Relaxed structures from a DFT study of Sn on Co's site at the basal ⟨a⟩ edge dislocation in Co (P63/mmc)

They can include metastable forms and reference structures, such as a clean host or a free molecule. Learned potentials proposed many of the starting structures, and made any amorphous part.

The defect in the dipole's cell (Co743Sn, net moment 1231.5 μB), relaxed in RPBE with the first 506 atoms held:
744
Lattice="39.1538 0 0 0.0682 24.4975 2.1788 0 0 8.7151" pbc="T T T"
Co 9.427 5.296 0.511
Co 12.111 5.293 0.528
Co 4.012 5.225 0.642
Co 6.728 5.303 0.561
Co 14.832 5.261 0.603
Co 38.115 0.956 0.746
Co 1.569 1.085 0.725
Co 4.181 1.202 0.7
Co 14.694 1.227 0.691
Co 6.795 1.272 0.68
Co 9.428 1.291 0.673
Co 12.07 1.279 0.676
Co 25.227 4.828 0.71
Co 27.77 4.785 0.712
Co 30.311 4.782 0.713
Co 32.853 4.818 0.712
Co 22.678 4.904 0.705
Co 35.397 4.888 0.71
Co 20.113 5.01 0.694
Co 37.952 4.985 0.704
Co 1.378 5.101 0.686
Co 17.511 5.135 0.667
Co 35.516 0.841 0.763
Co 5.88 9.446 0.857
Co 10.704 9.447 0.927
Co 8.297 9.457 0.914
Co 13.114 9.45 0.887
Co 8.098 3.301 1.234
Co 10.758 3.294 1.22
Co 2.815 3.167 1.345
Co 16.056 3.208 1.316
Co 5.452 3.277 1.287
Co 13.414 3.287 1.257
Co 31.605 2.765 1.446
Co 34.178 2.823 1.438
Co 36.756 2.914 1.421
Co 0.197 3.033 1.391
Co 18.688 3.068 1.37
Co 26.546 6.84 1.409
Co 29.05 6.818 1.407
Co 31.555 6.834 1.409
Co 24.046 6.899 1.417
Co 34.058 6.886 1.416
Co 21.556 6.989 1.432
Co 36.555 6.968 1.428
Co 39.034 7.077 1.449
Co 31.516 10.929 1.363
Co 33.972 10.98 1.388
Co 36.426 11.074 1.426
Co 36.335 15.195 1.408
Co 19.091 7.109 1.463
Co 2.326 7.209 1.496
Co 16.668 7.256 1.538
Co 38.873 11.199 1.466
Co 2.159 11.333 1.507
Co 16.831 11.371 1.524
Co 38.774 15.333 1.453
Co 2.073 15.455 1.482
Co 4.541 15.55 1.504
Co 7.018 15.61 1.521
Co 9.498 15.634 1.53
Co 11.977 15.621 1.527
Co 14.454 15.571 1.511
Co 4.726 7.351 1.606
Co 4.603 11.448 1.552
Co 7.053 11.51 1.598
Co 9.497 11.519 1.625
Co 11.937 11.513 1.614
Co 14.385 11.471 1.573
Co 7.105 7.394 1.748
Co 14.284 7.38 1.679
Co 9.499 7.357 1.81
Co 11.901 7.366 1.789
Co 8.084 5.301 2.708
Co 10.768 5.293 2.689
Co 13.466 5.29 2.739
Co 2.685 5.163 2.847
Co 16.184 5.202 2.819
Co 5.364 5.279 2.782
Co 24.104 8.946 2.848
Co 26.58 8.887 2.831
Co 29.059 8.865 2.824
Co 31.539 8.88 2.83
Co 34.017 8.931 2.846
Co 33.962 13.03 2.791
Co 36.408 13.135 2.837
Co 36.248 17.255 2.838
Co 36.815 0.895 2.934
Co 0.264 1.021 2.915
Co 2.875 1.147 2.892
Co 5.487 1.244 2.867
Co 16.001 1.18 2.883
Co 8.109 1.286 2.854
Co 10.75 1.288 2.852
Co 13.384 1.26 2.861
Co 26.499 4.802 2.89
Co 29.041 4.779 2.891
Co 31.582 4.795 2.891
Co 34.124 4.849 2.89
Co 23.953 4.862 2.887
Co 36.673 4.933 2.886
Co 0.084 5.042 2.875
Co 21.398 4.954 2.88
Co 18.818 5.07 2.862
Co 21.639 9.041 2.872
Co 36.488 9.019 2.867
Co 38.945 9.135 2.894
Co 19.189 9.169 2.905
Co 2.234 9.27 2.934
Co 38.848 13.268 2.879
Co 2.138 13.397 2.919
Co 16.854 13.429 2.932
Co 38.682 17.392 2.898
Co 2 17.507 2.923
Co 4.494 17.596 2.936
Co 14.507 17.618 2.94
Co 6.996 17.656 2.944
Co 9.501 17.681 2.947
Co 12.005 17.668 2.946
Co 1.774 21.559 2.94
Co 4.356 21.657 2.92
Co 6.929 21.723 2.91
Co 12.077 21.736 2.91
Co 14.652 21.68 2.919
Co 9.502 21.751 2.907
Co 34.22 0.796 2.95
Co 16.754 9.315 2.956
Co 4.665 9.403 2.997
Co 14.325 9.43 3.032
Co 4.591 13.5 2.958
Co 14.402 13.522 2.971
Co 7.047 13.562 2.987
Co 9.499 13.581 2.998
Co 11.949 13.57 2.994
Co 35.703 21.3 3.024
Co 38.328 21.434 2.974
Co 9.501 9.449 3.107
Co 7.091 9.462 3.068
Co 11.908 9.45 3.091
Co 6.774 3.299 3.437
Co 9.428 3.297 3.399
Co 12.088 3.293 3.412
Co 1.503 3.099 3.549
Co 17.375 3.14 3.523
Co 4.133 3.23 3.496
Co 14.736 3.26 3.465
Co 32.892 2.789 3.622
Co 35.466 2.864 3.609
Co 38.051 2.971 3.586
Co 27.798 6.824 3.586
Co 30.302 6.821 3.586
Co 22.799 6.94 3.602
Co 25.295 6.865 3.591
Co 32.807 6.855 3.591
Co 35.308 6.923 3.6
Co 20.319 7.046 3.622
Co 37.798 7.02 3.615
Co 1.109 7.141 3.646
Co 32.744 10.949 3.552
Co 35.2 11.022 3.585
Co 37.65 11.134 3.625
Co 35.12 15.127 3.555
Co 37.553 15.265 3.612
Co 0.845 15.397 3.647
Co 3.142 19.59 3.646
Co 5.689 19.667 3.643
Co 8.231 19.712 3.642
Co 10.772 19.718 3.642
Co 13.314 19.685 3.644
Co 36.955 23.383 3.635
Co 0.411 23.512 3.613
Co 3.012 23.633 3.595
Co 5.606 23.722 3.579
Co 13.402 23.739 3.573
Co 15.998 23.662 3.589
Co 8.2 23.768 3.565
Co 10.802 23.773 3.561
Co 17.873 7.18 3.671
Co 3.531 7.281 3.721
Co 0.939 11.266 3.665
Co 18.051 11.304 3.68
Co 3.38 11.396 3.708
Co 15.61 11.429 3.727
Co 3.305 15.506 3.672
Co 15.69 15.533 3.68
Co 5.779 15.585 3.692
Co 8.258 15.627 3.706
Co 10.738 15.632 3.709
Co 13.216 15.601 3.699
Co 37.147 19.369 3.677
Co 0.583 19.487 3.654
Co 34.343 23.275 3.661
Co 15.473 7.331 3.782
Co 5.828 11.487 3.755
Co 8.277 11.519 3.794
Co 10.717 11.517 3.803
Co 13.16 11.499 3.775
Co 5.916 7.396 3.861
Co 13.095 7.382 3.925
Co 8.299 7.373 3.97
Co 10.701 7.354 3.988
Co 6.728 5.302 4.919
Co 9.427 5.296 4.868
Co 12.111 5.294 4.886
Co 14.694 1.227 5.049
Co 6.795 1.272 5.037
Co 9.428 1.291 5.031
Co 12.07 1.279 5.034
Co 1.378 5.101 5.043
Co 17.511 5.135 5.024
Co 4.011 5.226 4.999
Co 14.831 5.261 4.96
Co 25.342 8.911 5.017
Co 27.82 8.871 5.004
Co 30.299 8.868 5.004
Co 32.779 8.901 5.016
Co 22.87 8.989 5.038
Co 35.254 8.971 5.035
Co 35.186 13.076 4.993
Co 37.628 13.2 5.037
Co 35.048 17.182 4.961
Co 35.516 0.841 5.121
Co 38.115 0.956 5.104
Co 1.569 1.085 5.083
Co 4.181 1.202 5.058
Co 25.227 4.828 5.067
Co 27.77 4.785 5.07
Co 30.311 4.782 5.07
Co 32.853 4.818 5.07
Co 22.678 4.904 5.063
Co 35.397 4.888 5.068
Co 20.113 5.01 5.052
Co 37.952 4.985 5.061
Co 20.412 9.102 5.065
Co 37.719 9.074 5.058
Co 1.014 9.201 5.09
Co 17.97 9.241 5.106
Co 3.45 9.34 5.14
Co 0.915 13.334 5.078
Co 3.363 13.453 5.117
Co 15.628 13.481 5.131
Co 37.459 17.326 5.054
Co 0.76 17.452 5.092
Co 3.245 17.555 5.109
Co 5.744 17.63 5.119
Co 13.257 17.647 5.123
Co 8.248 17.673 5.125
Co 10.753 17.679 5.126
Co 0.477 21.499 5.134
Co 3.067 21.612 5.108
Co 5.642 21.695 5.093
Co 8.215 21.742 5.087
Co 10.789 21.749 5.087
Co 13.364 21.713 5.092
Co 5.88 9.446 5.214
Co 15.539 9.382 5.171
Co 13.114 9.45 5.245
Co 5.819 13.536 5.153
Co 8.274 13.576 5.174
Co 10.724 13.579 5.176
Co 13.175 13.552 5.164
Co 37.018 21.367 5.176
Co 10.704 9.447 5.285
Co 8.297 9.457 5.272
Co 5.452 3.278 5.645
Co 8.099 3.301 5.591
Co 10.759 3.294 5.577
Co 13.414 3.287 5.615
Co 0.197 3.033 5.748
Co 18.688 3.068 5.727
Co 2.815 3.167 5.703
Co 16.056 3.208 5.674
Co 31.516 10.929 5.72
Co 33.972 10.98 5.746
Co 6.902 23.75 5.75
Co 9.5 23.775 5.739
Co 12.103 23.761 5.744
Co 31.605 2.765 5.803
Co 34.178 2.823 5.795
Co 36.756 2.914 5.778
Co 26.546 6.84 5.767
Co 29.05 6.818 5.765
Co 31.555 6.834 5.767
Co 24.046 6.899 5.774
Co 34.058 6.886 5.774
Co 21.556 6.989 5.789
Co 36.555 6.968 5.786
Co 19.091 7.109 5.82
Co 39.034 7.077 5.806
Co 36.426 11.074 5.784
Co 38.873 11.199 5.823
Co 36.335 15.195 5.766
Co 38.774 15.333 5.81
Co 2.073 15.455 5.839
Co 38.447 19.429 5.842
Co 1.865 19.542 5.828
Co 4.416 19.633 5.823
Co 6.96 19.694 5.821
Co 9.501 19.72 5.82
Co 12.043 19.706 5.822
Co 14.587 19.655 5.824
Co 35.649 23.324 5.827
Co 38.261 23.447 5.803
Co 1.712 23.575 5.783
Co 4.309 23.683 5.766
Co 14.7 23.706 5.76
Co 2.326 7.209 5.854
Co 16.668 7.256 5.895
Co 2.159 11.333 5.865
Co 4.603 11.448 5.91
Co 16.831 11.371 5.882
Co 14.385 11.471 5.93
Co 4.541 15.55 5.861
Co 7.018 15.61 5.879
Co 9.498 15.634 5.888
Co 11.977 15.621 5.884
Co 14.454 15.571 5.869
Co 35.831 19.305 5.878
Co 4.726 7.352 5.964
Co 14.284 7.38 6.036
Co 7.053 11.51 5.956
Co 9.497 11.519 5.982
Co 11.937 11.513 5.972
Co 7.105 7.393 6.106
Co 11.901 7.366 6.147
Co 9.498 7.357 6.167
Co 10.768 5.293 7.047
Co 5.364 5.28 7.14
Co 8.084 5.301 7.065
Co 13.467 5.29 7.097
Co 33.962 13.03 7.148
Co 2.875 1.147 7.249
Co 5.487 1.244 7.225
Co 16.001 1.18 7.24
Co 8.109 1.286 7.211
Co 10.75 1.288 7.21
Co 13.385 1.26 7.218
Co 26.499 4.802 7.247
Co 29.041 4.779 7.249
Co 31.582 4.795 7.249
Co 34.124 4.849 7.248
Co 23.953 4.862 7.244
Co 36.673 4.933 7.244
Co 0.084 5.042 7.233
Co 21.398 4.954 7.237
Co 18.818 5.07 7.22
Co 2.685 5.163 7.205
Co 16.184 5.202 7.176
Co 24.104 8.946 7.205
Co 26.58 8.887 7.188
Co 29.059 8.865 7.181
Co 31.539 8.88 7.188
Co 34.017 8.931 7.204
Co 21.639 9.041 7.229
Co 36.488 9.019 7.225
Co 36.408 13.135 7.194
Co 38.848 13.268 7.237
Co 36.248 17.255 7.195
Co 34.22 0.796 7.308
Co 36.815 0.895 7.292
Co 0.264 1.021 7.273
Co 38.945 9.135 7.252
Co 19.189 9.169 7.262
Co 2.234 9.27 7.291
Co 16.754 9.314 7.314
Co 2.138 13.397 7.276
Co 16.854 13.429 7.289
Co 4.591 13.5 7.315
Co 14.402 13.522 7.328
Co 7.047 13.562 7.345
Co 38.682 17.392 7.256
Co 2 17.507 7.28
Co 4.494 17.596 7.293
Co 14.507 17.618 7.297
Co 6.996 17.656 7.302
Co 9.501 17.681 7.305
Co 12.005 17.668 7.304
Co 38.328 21.434 7.332
Co 1.774 21.558 7.298
Co 4.356 21.658 7.278
Co 6.929 21.723 7.268
Co 12.077 21.736 7.267
Co 14.652 21.68 7.276
Co 9.502 21.751 7.265
Co 4.665 9.403 7.354
Co 14.325 9.43 7.389
Co 7.091 9.461 7.426
Co 11.908 9.45 7.449
Co 9.499 13.581 7.356
Co 11.949 13.57 7.351
Co 35.703 21.3 7.382
Co 9.501 9.449 7.464
Co 6.773 3.299 7.794
Co 9.428 3.296 7.756
Co 12.088 3.293 7.769
Co 14.736 3.26 7.823
Co 38.051 2.971 7.944
Co 1.503 3.099 7.906
Co 17.375 3.14 7.881
Co 4.133 3.23 7.853
Co 27.798 6.824 7.944
Co 30.302 6.821 7.944
Co 25.295 6.865 7.948
Co 32.807 6.855 7.948
Co 32.744 10.949 7.909
Co 35.2 11.022 7.943
Co 35.12 15.127 7.912
Co 5.605 23.722 7.937
Co 13.402 23.739 7.93
Co 15.998 23.662 7.947
Co 8.2 23.768 7.922
Co 10.802 23.773 7.919
Co 32.892 2.789 7.979
Co 35.466 2.864 7.967
Co 22.799 6.94 7.959
Co 35.308 6.923 7.958
Co 20.319 7.046 7.98
Co 37.798 7.02 7.973
Co 1.109 7.141 8.003
Co 17.873 7.18 8.028
Co 37.65 11.134 7.982
Co 0.939 11.266 8.022
Co 18.051 11.304 8.037
Co 37.553 15.265 7.969
Co 0.845 15.397 8.005
Co 3.305 15.506 8.03
Co 15.69 15.532 8.037
Co 5.779 15.585 8.049
Co 37.147 19.368 8.035
Co 0.583 19.487 8.012
Co 3.142 19.59 8.003
Co 5.689 19.667 8
Co 8.231 19.712 7.999
Co 10.772 19.718 8
Co 13.314 19.685 8.001
Co 34.343 23.275 8.018
Co 36.955 23.383 7.993
Co 0.411 23.512 7.971
Co 3.012 23.633 7.953
Co 3.531 7.281 8.078
Co 15.473 7.33 8.139
Co 3.38 11.396 8.066
Co 15.61 11.429 8.085
Co 5.828 11.487 8.112
Co 13.16 11.5 8.132
Co 8.258 15.627 8.063
Co 10.738 15.632 8.067
Co 13.216 15.601 8.056
Co 5.916 7.397 8.218
Co 8.276 11.519 8.152
Co 10.717 11.517 8.16
Co 8.298 7.372 8.327
Co 10.701 7.354 8.346
Co 13.095 7.382 8.282
Co 35.186 13.076 9.35
Co 35.048 17.182 9.318
Co 25.342 8.911 9.374
Co 27.82 8.871 9.362
Co 30.299 8.868 9.361
Co 32.779 8.901 9.373
Co 22.87 8.989 9.395
Co 35.254 8.971 9.392
Co 20.412 9.102 9.423
Co 37.719 9.074 9.416
Co 1.014 9.201 9.448
Co 37.628 13.2 9.395
Co 0.915 13.334 9.435
Co 37.459 17.326 9.411
Co 0.76 17.452 9.449
Co 5.642 21.695 9.45
Co 8.215 21.742 9.444
Co 10.789 21.749 9.444
Co 13.364 21.713 9.449
Co 17.97 9.241 9.464
Co 3.45 9.34 9.498
Co 15.539 9.382 9.529
Co 3.363 13.453 9.475
Co 5.819 13.536 9.511
Co 15.628 13.481 9.489
Co 8.274 13.576 9.531
Co 10.724 13.579 9.534
Co 13.175 13.551 9.521
Co 3.245 17.555 9.466
Co 5.744 17.63 9.477
Co 13.257 17.647 9.48
Co 8.248 17.673 9.482
Co 10.753 17.679 9.484
Co 37.018 21.367 9.533
Co 0.477 21.499 9.492
Co 3.066 21.612 9.465
Co 1.712 23.575 10.14
Co 4.309 23.683 10.124
Co 6.902 23.75 10.108
Co 14.7 23.706 10.117
Co 9.5 23.776 10.097
Co 12.103 23.761 10.102
Co 35.831 19.305 10.236
Co 38.447 19.429 10.2
Co 1.865 19.542 10.185
Co 4.416 19.632 10.18
Co 6.96 19.694 10.178
Co 9.501 19.72 10.178
Co 12.043 19.706 10.179
Co 14.587 19.655 10.181
Co 35.649 23.324 10.184
Co 38.261 23.447 10.16
Co 19.923 0.99 0.741
Co 17.307 1.122 0.717
Co 27.731 0.746 0.796
Co 30.333 0.734 0.792
Co 25.128 0.777 0.781
Co 32.927 0.765 0.779
Co 22.53 0.873 0.763
Co 33.905 15.072 1.34
Co 23.881 2.839 1.433
Co 26.457 2.775 1.444
Co 29.034 2.753 1.448
Co 21.294 2.942 1.408
Co 26.616 10.931 1.364
Co 29.067 10.915 1.357
Co 24.16 10.989 1.391
Co 21.709 11.094 1.433
Co 21.813 15.216 1.411
Co 19.268 11.232 1.478
Co 19.374 15.363 1.458
Co 16.921 15.483 1.488
Co 26.694 17.075 2.603
Co 29.088 17.135 2.556
Co 31.482 17.108 2.592
Co 29.071 12.976 2.729
Co 31.513 12.98 2.749
Co 24.266 17.024 2.738
Co 33.857 17.119 2.715
Co 24.177 13.028 2.796
Co 26.629 12.977 2.75
Co 21.731 13.15 2.837
Co 21.893 17.282 2.843
Co 21.226 0.924 2.929
Co 18.615 1.057 2.908
Co 19.295 13.299 2.885
Co 19.463 17.421 2.898
Co 16.995 17.534 2.924
Co 17.228 21.589 2.933
Co 29.033 0.731 2.974
Co 31.631 0.742 2.965
Co 23.832 0.816 2.954
Co 26.426 0.752 2.972
Co 22.454 21.319 3.021
Co 19.823 21.469 2.963
Co 27.78 21.216 3.126
Co 30.432 21.204 3.118
Co 33.074 21.209 3.075
Co 25.119 21.306 3.145
Co 27.872 15.044 3.435
Co 30.279 15.038 3.439
Co 27.843 10.919 3.538
Co 30.291 10.918 3.537
Co 25.458 15.031 3.489
Co 32.693 15.04 3.485
Co 25.169 2.803 3.618
Co 27.746 2.758 3.624
Co 30.321 2.755 3.626
Co 22.589 2.885 3.599
Co 19.994 3.002 3.569
Co 22.932 11.036 3.591
Co 25.389 10.955 3.554
Co 20.487 11.16 3.635
Co 23.017 15.124 3.563
Co 20.593 15.292 3.615
Co 15.856 19.616 3.646
Co 21.21 23.412 3.626
Co 18.597 23.548 3.605
Co 18.149 15.427 3.653
Co 34.5 19.244 3.731
Co 20.983 19.397 3.67
Co 18.407 19.518 3.651
Co 26.473 23.243 3.681
Co 29.107 23.219 3.684
Co 31.737 23.222 3.679
Co 23.822 23.299 3.662
Co 23.601 19.234 3.798
Co 31.796 19.194 3.811
Co 26.544 19.193 3.91
Co 29.141 19.197 3.865
Co 27.889 17.124 4.743
Co 30.289 17.126 4.742
Co 25.484 17.12 4.81
Co 32.671 17.096 4.824
Co 27.851 12.976 4.914
Co 30.291 12.977 4.914
Co 32.737 12.997 4.947
Co 25.403 12.997 4.953
Co 22.954 13.086 4.999
Co 20.514 13.225 5.04
Co 23.092 17.17 4.975
Co 30.335 0.732 5.147
Co 25.129 0.778 5.14
Co 32.928 0.765 5.136
Co 22.525 0.868 5.118
Co 19.919 0.991 5.096
Co 17.307 1.123 5.074
Co 18.075 13.367 5.087
Co 20.687 17.354 5.056
Co 18.233 17.481 5.092
Co 15.752 17.579 5.112
Co 18.52 21.533 5.124
Co 15.937 21.64 5.103
Co 27.733 0.738 5.152
Co 34.39 21.244 5.227
Co 21.13 21.397 5.162
Co 26.443 21.218 5.314
Co 29.106 21.21 5.302
Co 31.757 21.199 5.278
Co 23.773 21.258 5.253
Co 26.666 15.034 5.627
Co 29.075 15.045 5.612
Co 31.484 15.034 5.636
Co 26.616 10.931 5.72
Co 29.066 10.916 5.715
Co 24.161 10.989 5.747
Co 24.245 15.082 5.696
Co 33.906 15.071 5.698
Co 23.881 2.838 5.789
Co 26.458 2.774 5.801
Co 29.034 2.753 5.804
Co 21.294 2.941 5.765
Co 21.709 11.095 5.791
Co 19.268 11.232 5.836
Co 21.807 15.208 5.773
Co 19.373 15.362 5.814
Co 16.921 15.483 5.846
Co 19.69 19.46 5.834
Co 17.129 19.57 5.827
Co 25.142 23.25 5.849
Co 22.516 23.354 5.816
Co 19.9 23.481 5.792
Co 17.295 23.61 5.776
Co 22.291 19.323 5.866
Co 27.785 23.226 5.858
Co 30.424 23.214 5.86
Co 33.043 23.242 5.85
Co 25.045 19.225 5.956
Co 27.787 19.2 6.025
Co 30.456 19.198 6.021
Co 33.146 19.203 5.951
Co 26.678 17.104 6.93
Co 29.08 17.144 6.913
Co 31.48 17.109 6.95
Co 26.634 12.979 7.105
Co 29.072 12.978 7.088
Co 31.513 12.98 7.106
Co 24.3 17.141 7.064
Co 33.857 17.119 7.073
Co 24.174 13.032 7.15
Co 21.732 13.153 7.198
Co 19.295 13.299 7.242
Co 21.898 17.274 7.197
Co 29.038 0.737 7.329
Co 31.633 0.745 7.322
Co 23.827 0.816 7.306
Co 26.43 0.752 7.323
Co 21.222 0.932 7.286
Co 18.614 1.058 7.265
Co 19.466 17.421 7.256
Co 16.995 17.534 7.282
Co 19.815 21.472 7.318
Co 17.226 21.59 7.29
Co 33.074 21.209 7.432
Co 22.421 21.341 7.361
Co 25.11 21.21 7.466
Co 27.802 21.219 7.471
Co 30.44 21.208 7.472
Co 25.458 15.02 7.822
Co 27.872 15.049 7.796
Co 30.28 15.041 7.795
Co 32.693 15.04 7.843
Co 19.993 3.004 7.928
Co 27.842 10.918 7.894
Co 30.291 10.918 7.894
Co 22.934 11.036 7.946
Co 25.388 10.954 7.909
Co 23.03 15.143 7.912
Co 25.169 2.8 7.975
Co 27.746 2.758 7.982
Co 30.322 2.757 7.984
Co 22.589 2.885 7.958
Co 20.488 11.162 7.992
Co 20.595 15.29 7.974
Co 18.15 15.426 8.011
Co 23.553 19.265 8.002
Co 20.965 19.397 8.019
Co 18.404 19.518 8.009
Co 15.855 19.616 8.004
Co 26.466 23.234 8.024
Co 29.107 23.22 8.041
Co 31.736 23.224 8.037
Co 23.823 23.3 8
Co 21.203 23.419 7.985
Co 18.595 23.549 7.963
Co 26.524 19.203 8.108
Co 34.5 19.244 8.087
Co 29.134 19.211 8.203
Co 31.794 19.195 8.168
Co 25.494 16.979 9.147
Co 30.281 17.128 9.098
Co 27.874 17.154 9.099
Co 32.667 17.098 9.181
Co 25.406 12.991 9.305
Co 27.855 12.971 9.268
Co 30.292 12.978 9.272
Co 32.737 12.997 9.305
Co 22.949 13.083 9.349
Co 23.102 17.181 9.315
Co 20.513 13.227 9.399
Co 18.075 13.367 9.445
Co 20.686 17.35 9.41
Co 18.234 17.481 9.45
Co 15.752 17.579 9.469
Co 21.114 21.409 9.518
Co 23.702 21.357 9.549
Co 18.519 21.533 9.482
Co 15.937 21.64 9.46
Co 31.756 21.2 9.637
Co 34.391 21.245 9.584
Co 26.515 21.299 9.621
Co 29.124 21.223 9.655
Co 26.671 15.018 9.992
Co 29.074 15.049 9.965
Co 31.484 15.035 9.994
Co 24.24 15.044 10.052
Co 17.294 23.61 10.134
Co 22.225 19.323 10.212
Co 19.691 19.46 10.195
Co 17.128 19.57 10.185
Co 27.8 23.237 10.223
Co 30.429 23.223 10.221
Co 33.044 23.243 10.208
Co 25.141 23.254 10.202
Co 22.502 23.362 10.181
Co 19.896 23.486 10.153
Sn 25.053 19.223 10.302
Co 33.152 19.204 10.306
Co 27.901 19.206 10.4
Co 30.45 19.198 10.377
